Relaxed point defects in Sr2Ti3O8 (C2/m)

Each is one defect in a periodic cell, named by the atoms that it adds and removes. Nearby atoms may have rearranged, and its site needn't be the most stable one. Unless it was free, the lattice is the bulk crystal's, which may come from another functional.

Y in place of one Ti atom (O40Sr10Ti14Y, charge +1), loosely relaxed in r2SCAN:
65
Lattice="-7.6231 -3.0688 4.8002 2.3367 -3.0688 9.6205 -5.861 9.2065 -0.0067" pbc="T T T"
O -5.457 3.064 1.955
Y -1.041 1.557 2.361
O -5.467 6.117 2.387
Ti -6.721 7.56 2.364
Ti -6.717 4.687 2.516
O -2.303 3.315 2.558
O -7.963 6.083 2.648
O -2.271 -0.218 2.926
Sr -10.03 6.012 3.946
Sr -4.148 3.063 4.091
O -6.357 -1.806 4.265
O -0.358 -1.089 4.292
O -6.297 1.719 4.308
O -6.293 4.398 4.334
Ti -7.651 3.035 4.847
Ti -2.004 -0.322 4.863
O -2.94 1.268 5.201
O -8.986 4.386 5.348
O -3.104 4.844 5.304
O -3.233 -1.497 5.385
O -8.938 1.715 5.354
Sr -5.301 -0.048 5.594
Sr -11.215 3.063 5.634
Sr -5.3 6.24 5.558
O -7.218 -3.258 6.634
O -1.405 -0.096 6.717
O -7.257 3.132 6.736
O -7.154 0.217 7.129
Ti -2.741 4.465 7.128
O -7.247 6.163 7.063
Ti -2.592 1.567 7.182
O -3.917 2.966 7.186
Ti -8.46 4.711 7.174
Ti -8.72 1.613 7.295
O -3.866 -3.082 7.423
Ti -2.661 -1.641 7.392
O -3.961 5.995 7.618
O -3.921 -0.034 7.699
O -9.822 3.133 7.685
O -6.889 -0.736 8.238
Sr -5.846 2.988 8.703
Sr -5.793 -3.02 8.757
Sr -0.015 0.012 8.799
O -2.209 1.34 9.032
O -8.039 4.388 9.045
O -8.098 1.758 9.099
O -2.208 -1.35 9.152
Ti -3.584 6.019 9.524
Ti -3.591 0.051 9.668
Ti -9.37 3.14 9.68
O 0.911 -1.876 9.921
O -4.857 -1.317 10.21
O -4.831 1.37 10.196
O -10.705 4.461 10.173
O -4.893 4.666 10.168
Sr -1.244 -3.159 10.417
Sr -7.016 0.127 10.529
O -8.977 3.079 11.522
O -9.039 -0.065 11.797
O -3.162 -3.082 11.933
Ti -4.414 -4.472 12.045
Ti -4.397 -1.594 12.063
O -5.651 -3.055 12.199
O -5.671 -0.009 12.537
O -9.868 1.627 13.784

Y in place of one Ti atom (O40Sr10Ti14Y, charge +3), loosely relaxed in r2SCAN:
65
Lattice="-7.6231 -3.0688 4.8002 2.3367 -3.0688 9.6205 -5.861 9.2065 -0.0067" pbc="T T T"
O -1.508 1.177 0.418
O -5.437 3.064 1.962
O -5.411 6.148 2.409
Ti -6.797 7.509 2.383
Ti -6.551 4.696 2.47
Y -1.252 1.535 2.575
O -2.318 3.432 2.625
O -7.932 5.988 2.634
O -2.376 -0.41 2.917
Sr -10.019 6.092 3.874
O -6.472 -1.783 4.207
Sr -4.14 2.957 4.158
O -0.385 -1.144 4.294
O -6.29 1.671 4.341
O -6.229 4.365 4.342
Ti -7.514 3.026 4.782
Ti -1.985 -0.425 4.884
O -2.329 1.4 4.95
O -3.203 4.846 5.238
O -8.969 1.744 5.33
O -8.955 4.448 5.302
O -3.333 -1.495 5.461
Sr -11.236 3.049 5.568
Sr -5.465 -0.172 5.719
Sr -5.422 6.211 5.654
O -7.305 -3.171 6.68
O -1.452 -0.22 6.747
O -7.248 3.105 6.692
O -3.729 2.831 6.917
Ti -2.284 1.677 7.031
Ti -8.512 4.656 7.047
Ti -8.71 1.648 7.136
Ti -2.724 4.571 7.218
O -7.274 6.049 7.243
O -7.249 0.258 7.3
Ti -2.74 -1.696 7.448
O -3.88 -3.209 7.571
O -9.813 3.171 7.659
O -4.17 5.652 7.712
O -4.046 -0.246 7.768
O -7.136 -0.672 8.436
Sr -5.502 3.075 8.474
Sr -5.886 -2.899 8.768
Sr -0.006 -0.04 8.8
O -2.177 1.329 8.898
O -7.888 2.351 9.123
O -7.858 3.839 9.132
O -2.214 -1.358 9.198
Ti -3.539 0.076 9.58
Ti -9.767 3.155 9.638
Ti -3.672 6.065 9.643
O -4.907 -1.226 10.218
O -4.673 1.479 10.159
O -10.846 4.518 10.163
O -4.88 4.626 10.189
Sr -1.246 -3.309 10.275
Sr -6.905 0.487 10.549
O -9.178 3.072 11.503
O -3.131 -3.05 11.852
O -8.84 0.045 11.867
Ti -4.366 -4.342 12.047
Ti -4.43 -1.511 11.977
O -5.648 -3.015 12.189
O -5.623 -0.019 12.524
O -9.849 1.674 13.803

Y in place of one Ti atom (O40Sr10Ti14Y, charge +2, atomic moments summing to 0.8 μB), loosely relaxed in r2SCAN:
65
Lattice="-7.6231 -3.0688 4.8002 2.3367 -3.0688 9.6205 -5.861 9.2065 -0.0067" pbc="T T T"
O -1.414 1.234 0.342
O -5.472 3.062 1.921
O -5.466 6.139 2.296
Ti -6.757 7.574 2.346
Y -0.988 1.655 2.444
Ti -6.687 4.716 2.388
O -2.215 3.45 2.649
O -7.955 6.11 2.576
O -2.268 -0.218 2.901
Sr -9.979 6.139 3.889
Sr -4.161 3.03 4.021
O -6.34 -1.733 4.257
O -0.352 -1.233 4.273
O -6.305 1.712 4.26
O -6.283 4.408 4.258
Ti -7.554 3.052 4.716
Ti -1.953 -0.195 4.856
O -3.177 4.825 5.245
O -3.097 1.235 5.27
O -8.915 1.75 5.333
O -8.957 4.46 5.294
O -3.14 -1.497 5.427
Sr -11.177 3.062 5.614
Sr -5.355 -0.013 5.714
Sr -5.415 6.165 5.687
O -7.204 -3.167 6.645
O -7.2 3.181 6.65
O -1.441 -0.117 6.765
Ti -8.508 4.662 7.048
Ti -2.465 1.657 7.111
O -3.781 3.018 7.123
Ti -8.522 1.623 7.151
Ti -2.635 4.558 7.213
O -7.234 6.062 7.299
Ti -2.664 -1.662 7.367
O -7.191 0.338 7.419
O -3.854 -3.136 7.464
O -3.974 -0.158 7.741
O -9.768 3.229 7.674
O -3.958 5.963 7.659
Sr -5.568 3.034 8.579
Sr -5.824 -3.03 8.75
Sr -0.006 0.029 8.775
O -2.212 1.379 8.98
O -7.873 2.373 9.14
O -2.179 -1.326 9.178
O -7.84 3.872 9.153
O -8.016 -1.984 9.342
Ti -3.514 0.038 9.59
Ti -9.741 3.14 9.638
Ti -3.599 6.106 9.581
O -4.886 -1.298 10.15
O -4.802 1.384 10.143
O -4.841 4.707 10.132
O -10.845 4.476 10.167
Sr -1.203 -3.238 10.302
Sr -6.969 0.131 10.288
O -9.098 3.089 11.482
O -8.923 -0.008 11.72
O -3.162 -3.08 11.801
Ti -4.432 -1.572 11.952
Ti -4.39 -4.425 12.079
O -5.645 -3.045 12.197
O -5.69 -0.013 12.453
O -9.789 1.674 13.79

Y in place of one Ti atom (O40Sr10Ti14Y, charge -1), loosely relaxed in r2SCAN:
65
Lattice="-7.6231 -3.0688 4.8002 2.3367 -3.0688 9.6205 -5.861 9.2065 -0.0067" pbc="T T T"
O -5.466 3.036 1.914
O -5.493 6.084 2.233
Ti -6.736 4.69 2.381
Ti -6.753 7.562 2.395
O -2.235 3.351 2.469
O -7.998 6.081 2.539
O -2.203 -0.184 2.927
Sr -4.1 3.081 3.993
Sr -9.966 6.176 3.976
O -6.278 4.411 4.236
O -6.334 -1.755 4.28
O -0.413 -1.418 4.278
O -6.295 1.754 4.261
Ti -7.635 3.107 4.781
Ti -1.693 -0.072 4.864
O -3.065 1.311 5.318
O -8.953 1.815 5.289
O -8.962 4.464 5.317
O -3.076 4.811 5.311
O -3.101 -1.362 5.391
Sr -5.27 0.012 5.58
Sr -11.163 3.092 5.608
Sr -5.298 6.091 5.646
O -7.178 -3.267 6.663
O -7.222 3.201 6.7
O -1.371 -0.054 6.777
O -7.158 0.309 7.082
O -7.259 6.165 7.087
Ti -2.65 -1.629 7.236
Y -8.483 -1.435 7.187
Ti -8.521 1.555 7.191
Ti -2.663 1.612 7.182
Ti -2.614 4.506 7.165
Ti -8.523 4.705 7.189
O -3.892 3.056 7.296
O -3.905 -3.049 7.383
O -3.91 6.05 7.645
O -3.945 0.018 7.688
O -9.802 3.204 7.68
Sr -5.862 3.013 8.736
Sr -5.851 -3.133 8.819
Sr -0.022 0.032 8.827
O -2.213 -1.332 9.108
O -2.213 1.352 9.067
O -8.087 1.791 9.089
O -8.043 4.424 9.073
O -7.982 -1.843 9.283
Ti -3.527 0.005 9.602
Ti -9.376 3.116 9.621
Ti -3.592 6.04 9.552
O 0.941 -1.857 9.922
O -4.857 1.327 10.138
O -4.883 4.709 10.131
O -4.862 -1.349 10.155
O -10.742 4.407 10.197
Sr -1.205 -3.093 10.417
Sr -7.043 0.038 10.412
O -8.965 3.077 11.524
O -9.018 -0.037 11.824
O -3.163 -3.078 11.897
Ti -4.409 -1.599 12.019
Ti -4.421 -4.494 12.057
O -5.658 -3.065 12.195
O -5.696 -0.012 12.481
O -9.786 1.697 13.806

Y in place of one Ti atom (O40Sr10Ti14Y, atomic moments summing to 0.8 μB), loosely relaxed in r2SCAN:
65
Lattice="-7.6231 -3.0688 4.8002 2.3367 -3.0688 9.6205 -5.861 9.2065 -0.0067" pbc="T T T"
O -1.404 1.221 0.321
O -5.458 3.023 1.917
O -5.486 6.093 2.237
Ti -6.736 4.699 2.362
Ti -6.732 7.563 2.411
O -2.211 3.397 2.547
O -7.987 6.084 2.539
O -2.209 -0.179 2.934
Sr -4.116 3.044 3.995
Sr -9.956 6.183 3.954
O -6.27 4.404 4.238
O -6.335 -1.74 4.284
O -0.414 -1.419 4.279
O -6.304 1.738 4.261
Ti -7.581 3.097 4.754
Ti -1.713 -0.077 4.859
O -3.074 1.285 5.321
O -8.94 1.806 5.299
O -8.96 4.47 5.31
O -3.089 4.799 5.282
O -3.101 -1.391 5.419
Sr -5.281 0.013 5.626
Sr -11.163 3.084 5.605
Sr -5.341 6.089 5.678
O -7.189 -3.249 6.671
O -7.209 3.207 6.673
O -1.374 -0.059 6.782
Ti -8.519 1.594 7.149
Ti -8.534 4.696 7.127
Y -8.504 -1.416 7.211
O -7.157 0.334 7.184
Ti -2.609 1.607 7.168
Ti -2.586 4.507 7.21
O -7.263 6.136 7.157
Ti -2.662 -1.629 7.259
O -3.847 3.055 7.253
O -3.895 -3.073 7.434
O -3.927 -0.013 7.702
O -9.805 3.216 7.675
O -3.915 6.03 7.657
Sr -5.751 3.009 8.68
Sr -5.878 -3.1 8.82
Sr -0.008 0.033 8.814
O -2.192 -1.335 9.136
O -2.202 1.354 9.055
O -8.004 1.982 9.098
O -7.971 4.269 9.075
O -8.006 -1.834 9.302
Ti -3.493 -0.002 9.61
Ti -9.567 3.121 9.64
Ti -3.627 6.048 9.568
O -4.829 1.338 10.139
O -4.873 4.711 10.128
O -4.868 -1.34 10.15
O -10.778 4.429 10.18
Sr -1.193 -3.137 10.412
Sr -7.018 0.077 10.382
O -9.017 3.085 11.519
O -8.983 -0.03 11.813
O -3.163 -3.086 11.877
Ti -4.42 -1.597 11.987
Ti -4.405 -4.481 12.1
O -5.655 -3.067 12.188
O -5.69 -0.014 12.468
O -9.779 1.697 13.81
